Relaxed crystal structures

AgCuSe (Pnma), relaxed in r2SCAN+rVV10:
{"group": "Pnma", "cell": {"a": 7.808, "b": 4.096, "c": 6.977}, "sites": [["Ag", "4c", 0.028, 0.25, 0.1488], ["Cu", "4c", 0.2344, 0.25, 0.8165], ["Se", "4c", 0.2088, 0.25, 0.4729]]}

KAgCu2Te2 (C2/m), relaxed in r2SCAN+rVV10:
{"group": "C2/m", "cell": {"a": 16.892, "b": 4.272, "c": 8.737, "beta": 113.3}, "sites": [["K", "4i", 0.1379, 0, 0.0655], ["Cu", "4i", 0.0529, 0, 0.4171], ["Cu", "4i", 0.5798, 0, 0.5934], ["Ag", "4i", 0.31, 0, 0.5584], ["Te", "4i", 0.1892, 0, 0.7006], ["Te", "4i", 0.4878, 0, 0.7703]]}

AgCuSe (P212121), relaxed in r2SCAN+rVV10:
{"group": "P2_12_12_1", "cell": {"a": 4.113, "b": 6.895, "c": 7.868}, "sites": [["Ag", "4a", 0.1911, 0.0993, 0.4756], ["Cu", "4a", 0.2046, 0.4333, 0.2703], ["Se", "4a", 0.2105, 0.2222, 0.7921]]}

CsCu2AuTe2 (C2/m), relaxed in r2SCAN+rVV10:
{"group": "C2/m", "cell": {"a": 16.891, "b": 4.304, "c": 9.425, "beta": 111.27}, "sites": [["Cs", "4i", 0.1325, 0, 0.0583], ["Cu", "4i", 0.0864, 0, 0.4182], ["Cu", "4i", 0.5885, 0, 0.5786], ["Au", "4i", 0.3062, 0, 0.5829], ["Te", "4i", 0.1843, 0, 0.6991], ["Te", "4i", 0.4841, 0, 0.7322]]}

CsAgCu2Te2 (C2/m), relaxed in r2SCAN+rVV10:
{"group": "C2/m", "cell": {"a": 17.065, "b": 4.311, "c": 9.235, "beta": 111.03}, "sites": [["Cs", "4i", 0.139, 0, 0.0596], ["Cu", "4i", 0.0529, 0, 0.4201], ["Cu", "4i", 0.5777, 0, 0.5859], ["Ag", "4i", 0.3086, 0, 0.5537], ["Te", "4i", 0.1831, 0, 0.68], ["Te", "4i", 0.4824, 0, 0.7508]]}

RbCu2AuTe2 (C2/m), relaxed in r2SCAN+rVV10:
{"group": "C2/m", "cell": {"a": 16.825, "b": 4.295, "c": 9.094, "beta": 112.56}, "sites": [["Rb", "4i", 0.133, 0, 0.0623], ["Cu", "4i", 0.0857, 0, 0.415], ["Cu", "4i", 0.5889, 0, 0.5807], ["Au", "4i", 0.3071, 0, 0.5871], ["Te", "4i", 0.1866, 0, 0.7098], ["Te", "4i", 0.4873, 0, 0.7439]]}

CsAgCu2Te2 (P-1), relaxed in r2SCAN+rVV10:
{"group": "P-1", "cell": {"a": 4.35, "b": 8.876, "c": 9.153, "alpha": 110.91, "beta": 93.16, "gamma": 74.53}, "sites": [["Cs", "2i", 0.8345, 0.2761, 0.058], ["Cu", "2i", 1.0057, 0.1074, 0.4236], ["Cu", "2i", 0.4987, 0.1511, 0.5853], ["Ag", "2i", 0.6948, 0.6163, 0.5488], ["Te", "2i", 0.8496, 0.3694, 0.6823], ["Te", "2i", 0.479, 0.9643, 0.7469]]}

AgCuSe (C2/m), relaxed in r2SCAN+rVV10:
{"group": "C2/m", "cell": {"a": 15.598, "b": 3.959, "c": 7.4, "beta": 105.11}, "sites": [["Cu", "4i", 0.0824, 0, 0.6124], ["Cu", "4i", 0.5362, 0, 0.3626], ["Ag", "4i", 0.2922, 0, 0.4242], ["Ag", "4i", 0.7459, 0, 0.1442], ["Se", "4i", 0.113, 0, 0.2949], ["Se", "4i", 0.3877, 0, 0.1652]]}

AgCuSe (C2/m), relaxed in r2SCAN+rVV10:
{"group": "C2/m", "cell": {"a": 5.759, "b": 5.812, "c": 6.165, "beta": 93.47}, "sites": [["Ag", "4i", 0.2768, 0, 0.3143], ["Cu", "4g", 0, 0.2587, 0], ["Se", "4i", 0.2286, 0, 0.7505]]}
